Relaxed structures from a DFT study of C6H6 adsorbed on Si-terminated tetragonal WSi2(112)

They can include metastable forms and reference structures, such as a clean host or a free molecule. Learned potentials proposed many of the starting structures, and made any amorphous part.

A slab (C6H6Si60W24), relaxed in rev-vdW-DF2 with the first 48 atoms held:
96
Lattice="12.8777 0 0 -3.2607 9.6582 0 0 0 25" pbc="T T F"
Si 3.079 3.092 6
Si 9.518 3.092 6
Si -0.154 6.311 6
Si 6.285 6.311 6
Si 3.051 9.531 6
Si 9.49 9.531 6
Si 5.51 2.3 6.67
Si 11.949 2.3 6.67
Si 2.276 5.519 6.67
Si 8.715 5.519 6.67
Si -0.957 8.739 6.67
Si 5.482 8.739 6.67
W 1.479 1.485 7.322
W 7.918 1.485 7.322
W 4.685 4.705 7.322
W 11.124 4.705 7.322
W 1.451 7.924 7.322
W 7.89 7.924 7.322
Si 3.887 0.671 7.973
Si 10.326 0.671 7.973
Si 0.654 3.89 7.973
Si 7.093 3.89 7.973
Si 3.86 7.109 7.973
Si 10.299 7.109 7.973
Si 3.085 3.098 8.643
Si 9.524 3.098 8.643
Si -0.148 6.317 8.643
Si 6.29 6.317 8.643
Si 3.057 9.537 8.643
Si 9.496 9.537 8.643
W 5.493 2.283 9.294
W 11.932 2.283 9.294
W 2.26 5.503 9.294
W 8.699 5.503 9.294
W -0.973 8.722 9.294
W 5.465 8.722 9.294
Si 1.462 1.468 9.946
Si 7.901 1.468 9.946
Si 4.668 4.688 9.946
Si 11.107 4.688 9.946
Si 1.435 7.907 9.946
Si 7.874 7.907 9.946
Si 3.893 0.676 10.616
Si 10.332 0.676 10.616
Si 0.66 3.896 10.616
Si 7.099 3.896 10.616
Si 3.866 7.115 10.616
Si 10.304 7.115 10.616
W 3.073 3.096 11.272
W 9.518 3.09 11.27
W -0.157 6.31 11.251
W 6.288 6.307 11.262
W 3.053 9.533 11.255
W 9.493 9.53 11.279
Si 5.508 2.302 11.872
Si 11.944 2.297 11.873
Si 2.283 5.508 11.875
Si 8.702 5.528 11.876
Si -0.964 8.74 11.878
Si 5.481 8.737 11.875
Si 11.1 4.66 12.731
Si 1.482 1.451 12.778
Si 7.891 1.459 12.767
Si 4.65 4.687 12.811
Si 1.426 7.895 12.764
Si 7.867 7.895 12.785
W 3.917 0.691 13.169
W 10.357 0.7 13.183
W 0.679 3.925 13.18
W 7.12 3.92 13.183
W 3.877 7.137 13.161
W 10.335 7.138 13.181
Si -0.213 6.239 13.84
Si 9.518 3.035 13.889
Si 3.049 3.096 13.899
Si 6.274 6.284 13.876
Si 3.033 9.502 13.877
Si 9.515 9.472 13.901
Si -0.699 2.195 14.355
Si 5.539 2.329 14.354
Si 8.948 5.409 14.363
Si 5.542 8.739 14.364
Si 2.19 5.745 14.506
Si -0.65 8.598 14.512
C 1.77 6.096 16.444
C -0.306 8.187 16.451
C 0.335 5.792 16.672
C -0.621 6.755 16.68
C 2.085 7.533 16.687
C 1.135 8.49 16.689
H 0.048 4.746 16.809
H -1.668 6.478 16.824
H 3.13 7.802 16.857
H 1.413 9.533 16.862
H 2.439 5.418 16.999
H -0.977 8.864 17.005

A slab (C6H6Si60W24), relaxed in rev-vdW-DF2 with the first 48 atoms held:
96
Lattice="12.8777 0 0 -3.2607 9.6582 0 0 0 25" pbc="T T F"
Si 3.079 3.092 6
Si 9.518 3.092 6
Si -0.154 6.311 6
Si 6.285 6.311 6
Si 3.051 9.531 6
Si 9.49 9.531 6
Si 5.51 2.3 6.67
Si 11.949 2.3 6.67
Si 2.276 5.519 6.67
Si 8.715 5.519 6.67
Si -0.957 8.739 6.67
Si 5.482 8.739 6.67
W 1.479 1.485 7.322
W 7.918 1.485 7.322
W 4.685 4.705 7.322
W 11.124 4.705 7.322
W 1.451 7.924 7.322
W 7.89 7.924 7.322
Si 3.887 0.671 7.973
Si 10.326 0.671 7.973
Si 0.654 3.89 7.973
Si 7.093 3.89 7.973
Si 3.86 7.109 7.973
Si 10.299 7.109 7.973
Si 3.085 3.098 8.643
Si 9.524 3.098 8.643
Si -0.148 6.317 8.643
Si 6.29 6.317 8.643
Si 3.057 9.537 8.643
Si 9.496 9.537 8.643
W 5.493 2.283 9.294
W 11.932 2.283 9.294
W 2.26 5.503 9.294
W 8.699 5.503 9.294
W -0.973 8.722 9.294
W 5.465 8.722 9.294
Si 1.462 1.468 9.946
Si 7.901 1.468 9.946
Si 4.668 4.688 9.946
Si 11.107 4.688 9.946
Si 1.435 7.907 9.946
Si 7.874 7.907 9.946
Si 3.893 0.676 10.616
Si 10.332 0.676 10.616
Si 0.66 3.896 10.616
Si 7.099 3.896 10.616
Si 3.866 7.115 10.616
Si 10.304 7.115 10.616
W 3.078 3.09 11.273
W 9.515 3.091 11.27
W -0.157 6.31 11.272
W 6.284 6.306 11.271
W 3.047 9.53 11.271
W 9.489 9.527 11.27
Si 5.505 2.297 11.887
Si 11.944 2.3 11.881
Si 2.266 5.519 11.873
Si 8.711 5.515 11.885
Si -0.962 8.737 11.883
Si 5.476 8.743 11.854
Si 1.463 1.453 12.764
Si 7.9 1.456 12.765
Si 4.674 4.674 12.758
Si 11.107 4.674 12.764
Si 1.435 7.896 12.765
Si 7.882 7.892 12.757
W 3.917 0.704 13.181
W 10.357 0.703 13.176
W 0.682 3.921 13.178
W 7.124 3.921 13.182
W 3.891 7.146 13.174
W 10.326 7.143 13.18
Si 3.086 3.047 13.89
Si 9.527 3.049 13.885
Si -0.148 6.272 13.888
Si 6.291 6.265 13.884
Si 3.057 9.488 13.89
Si 9.497 9.491 13.887
Si 5.682 8.644 14.332
Si -0.733 2.215 14.389
Si 5.707 2.216 14.405
Si 2.484 5.43 14.36
Si 8.916 5.431 14.398
Si -0.767 8.66 14.394
H 7.299 7.458 17.1
H 6.109 9.648 17.148
C 6.213 7.485 17.211
C 5.541 8.718 17.213
H 6.009 5.337 17.327
C 5.49 6.298 17.342
H 6.89 0.059 17.389
C 4.148 8.757 17.375
C 4.101 6.342 17.484
C 3.431 7.569 17.503
H 3.537 5.412 17.585
H 2.345 7.596 17.61

A slab (C6H6Si60W24), relaxed in rev-vdW-DF2 with the first 48 atoms held:
96
Lattice="12.8777 0 0 -3.2607 9.6582 0 0 0 25" pbc="T T F"
Si 3.079 3.092 6
Si 9.518 3.092 6
Si -0.154 6.311 6
Si 6.285 6.311 6
Si 3.051 9.531 6
Si 9.49 9.531 6
Si 5.51 2.3 6.67
Si 11.949 2.3 6.67
Si 2.276 5.519 6.67
Si 8.715 5.519 6.67
Si -0.957 8.739 6.67
Si 5.482 8.739 6.67
W 1.479 1.485 7.322
W 7.918 1.485 7.322
W 4.685 4.705 7.322
W 11.124 4.705 7.322
W 1.451 7.924 7.322
W 7.89 7.924 7.322
Si 3.887 0.671 7.973
Si 10.326 0.671 7.973
Si 0.654 3.89 7.973
Si 7.093 3.89 7.973
Si 3.86 7.109 7.973
Si 10.299 7.109 7.973
Si 3.085 3.098 8.643
Si 9.524 3.098 8.643
Si -0.148 6.317 8.643
Si 6.29 6.317 8.643
Si 3.057 9.537 8.643
Si 9.496 9.537 8.643
W 5.493 2.283 9.294
W 11.932 2.283 9.294
W 2.26 5.503 9.294
W 8.699 5.503 9.294
W -0.973 8.722 9.294
W 5.465 8.722 9.294
Si 1.462 1.468 9.946
Si 7.901 1.468 9.946
Si 4.668 4.688 9.946
Si 11.107 4.688 9.946
Si 1.435 7.907 9.946
Si 7.874 7.907 9.946
Si 3.893 0.676 10.616
Si 10.332 0.676 10.616
Si 0.66 3.896 10.616
Si 7.099 3.896 10.616
Si 3.866 7.115 10.616
Si 10.304 7.115 10.616
W 3.081 3.09 11.267
W 9.509 3.109 11.262
W -0.157 6.31 11.27
W 6.285 6.308 11.283
W 3.046 9.529 11.28
W 9.509 9.523 11.255
Si 5.503 2.3 11.879
Si 11.96 2.299 11.89
Si 2.27 5.515 11.885
Si 8.708 5.519 11.878
Si -0.966 8.736 11.878
Si 5.47 8.736 11.874
Si 7.908 1.449 12.771
Si 1.456 1.463 12.78
Si 4.669 4.676 12.769
Si 11.113 4.675 12.75
Si 1.435 7.893 12.768
Si 7.869 7.905 12.772
W 10.351 0.694 13.069
W 3.913 0.696 13.182
W 0.668 3.903 13.198
W 7.126 3.925 13.193
W 3.89 7.141 13.2
W 10.322 7.136 13.186
Si 3.072 3.046 13.881
Si 9.53 2.999 13.879
Si -0.154 6.262 13.886
Si 6.276 6.296 13.897
Si 3.073 9.479 13.904
Si 9.434 9.506 13.876
Si 5.702 2.211 14.376
Si 8.894 5.432 14.369
Si 2.428 5.455 14.37
Si -0.811 8.676 14.373
Si 11.968 2.203 14.543
Si 5.788 8.71 14.491
C 6.188 9.155 16.428
C 11.473 1.672 16.467
C 11.823 0.234 16.642
C 7.639 8.899 16.623
C 9.095 0.921 16.673
C 10.02 1.91 16.691
H 8.043 1.163 16.843
H 7.963 7.863 16.755
H 9.609 9.644 16.84
H 9.702 2.933 16.913
H 5.556 8.456 17.002
H -0.777 2.328 17.092

A slab (C6H6Si60W24), relaxed in rev-vdW-DF2 with the first 48 atoms held:
96
Lattice="12.8777 0 0 -3.2607 9.6582 0 0 0 25" pbc="T T F"
Si 3.079 3.092 6
Si 9.518 3.092 6
Si -0.154 6.311 6
Si 6.285 6.311 6
Si 3.051 9.531 6
Si 9.49 9.531 6
Si 5.51 2.3 6.67
Si 11.949 2.3 6.67
Si 2.276 5.519 6.67
Si 8.715 5.519 6.67
Si -0.957 8.739 6.67
Si 5.482 8.739 6.67
W 1.479 1.485 7.322
W 7.918 1.485 7.322
W 4.685 4.705 7.322
W 11.124 4.705 7.322
W 1.451 7.924 7.322
W 7.89 7.924 7.322
Si 3.887 0.671 7.973
Si 10.326 0.671 7.973
Si 0.654 3.89 7.973
Si 7.093 3.89 7.973
Si 3.86 7.109 7.973
Si 10.299 7.109 7.973
Si 3.085 3.098 8.643
Si 9.524 3.098 8.643
Si -0.148 6.317 8.643
Si 6.29 6.317 8.643
Si 3.057 9.537 8.643
Si 9.496 9.537 8.643
W 5.493 2.283 9.294
W 11.932 2.283 9.294
W 2.26 5.503 9.294
W 8.699 5.503 9.294
W -0.973 8.722 9.294
W 5.465 8.722 9.294
Si 1.462 1.468 9.946
Si 7.901 1.468 9.946
Si 4.668 4.688 9.946
Si 11.107 4.688 9.946
Si 1.435 7.907 9.946
Si 7.874 7.907 9.946
Si 3.893 0.676 10.616
Si 10.332 0.676 10.616
Si 0.66 3.896 10.616
Si 7.099 3.896 10.616
Si 3.866 7.115 10.616
Si 10.304 7.115 10.616
W 3.074 3.092 11.27
W 9.515 3.091 11.269
W -0.156 6.308 11.272
W 6.282 6.31 11.271
W 3.051 9.528 11.269
W 9.486 9.53 11.274
Si 5.511 2.299 11.876
Si 11.944 2.297 11.886
Si 2.273 5.516 11.887
Si 8.713 5.512 11.881
Si -0.952 8.729 11.85
Si 5.478 8.735 11.884
Si 1.447 1.479 12.758
Si 7.888 1.468 12.768
Si 4.654 4.69 12.766
Si 11.094 4.689 12.768
Si 1.424 7.905 12.78
Si 7.858 7.908 12.759
W 3.92 0.703 13.17
W 10.357 0.701 13.179
W 0.688 3.917 13.181
W 7.126 3.92 13.18
W 3.891 7.14 13.181
W 10.332 7.138 13.176
Si 3.049 3.094 13.886
Si 9.486 3.101 13.883
Si -0.186 6.314 13.889
Si 6.252 6.32 13.885
Si 3.016 9.537 13.884
Si 9.445 9.534 13.883
Si -1.037 8.938 14.327
Si 5.458 2.458 14.377
Si 11.884 2.471 14.403
Si 2.232 5.665 14.406
Si 8.652 5.7 14.388
Si 5.428 8.9 14.4
H -1.928 7.893 17.017
C 1.639 0.377 17.141
H 0.575 0.611 17.064
C -1.193 8.697 17.095
H 0.5 7.351 17.197
C 0.171 8.392 17.221
C 2.575 1.402 17.269
H 2.245 2.443 17.286
C 1.102 9.42 17.349
C 3.935 1.093 17.366
H 2.166 9.188 17.428
H 4.668 1.897 17.464

A slab (C6H6Si60W24), relaxed in rev-vdW-DF2 with the first 48 atoms held:
96
Lattice="12.8777 0 0 -3.2607 9.6582 0 0 0 25" pbc="T T F"
Si 3.079 3.092 6
Si 9.518 3.092 6
Si -0.154 6.311 6
Si 6.285 6.311 6
Si 3.051 9.531 6
Si 9.49 9.531 6
Si 5.51 2.3 6.67
Si 11.949 2.3 6.67
Si 2.276 5.519 6.67
Si 8.715 5.519 6.67
Si -0.957 8.739 6.67
Si 5.482 8.739 6.67
W 1.479 1.485 7.322
W 7.918 1.485 7.322
W 4.685 4.705 7.322
W 11.124 4.705 7.322
W 1.451 7.924 7.322
W 7.89 7.924 7.322
Si 3.887 0.671 7.973
Si 10.326 0.671 7.973
Si 0.654 3.89 7.973
Si 7.093 3.89 7.973
Si 3.86 7.109 7.973
Si 10.299 7.109 7.973
Si 3.085 3.098 8.643
Si 9.524 3.098 8.643
Si -0.148 6.317 8.643
Si 6.29 6.317 8.643
Si 3.057 9.537 8.643
Si 9.496 9.537 8.643
W 5.493 2.283 9.294
W 11.932 2.283 9.294
W 2.26 5.503 9.294
W 8.699 5.503 9.294
W -0.973 8.722 9.294
W 5.465 8.722 9.294
Si 1.462 1.468 9.946
Si 7.901 1.468 9.946
Si 4.668 4.688 9.946
Si 11.107 4.688 9.946
Si 1.435 7.907 9.946
Si 7.874 7.907 9.946
Si 3.893 0.676 10.616
Si 10.332 0.676 10.616
Si 0.66 3.896 10.616
Si 7.099 3.896 10.616
Si 3.866 7.115 10.616
Si 10.304 7.115 10.616
W 3.077 3.088 11.271
W 9.515 3.09 11.271
W -0.158 6.311 11.276
W 6.285 6.309 11.269
W 3.046 9.531 11.271
W 9.488 9.53 11.27
Si 5.507 2.296 11.887
Si 11.947 2.293 11.88
Si 2.283 5.508 11.851
Si 8.711 5.516 11.884
Si -0.962 8.736 11.886
Si 5.484 8.737 11.877
Si 1.449 1.47 12.767
Si 7.887 1.471 12.766
Si 4.657 4.686 12.779
Si 11.091 4.689 12.759
Si 1.419 7.919 12.755
Si 7.86 7.908 12.768
W 3.921 0.698 13.181
W 10.359 0.701 13.18
W 0.688 3.92 13.176
W 7.125 3.92 13.181
W 3.893 7.141 13.17
W 10.329 7.14 13.18
Si 3.044 3.097 13.886
Si 9.483 3.101 13.886
Si -0.203 6.314 13.887
Si 6.247 6.318 13.884
Si 3.019 9.533 13.887
Si 9.457 9.54 13.884
Si 2.187 5.732 14.328
Si 5.455 2.459 14.405
Si 11.881 2.486 14.387
Si 8.653 5.689 14.4
Si -1.025 8.915 14.402
Si 5.422 8.908 14.379
H 2.92 3.854 17.097
H 0.88 5.281 17.066
C 1.867 5.746 17.127
C 3.017 4.94 17.161
C 1.982 7.14 17.236
H 1.086 7.764 17.214
H 5.174 4.906 17.27
C 4.277 5.529 17.267
C 4.388 6.919 17.349
C 3.242 7.723 17.342
H 5.374 7.382 17.424
H 3.338 8.808 17.41
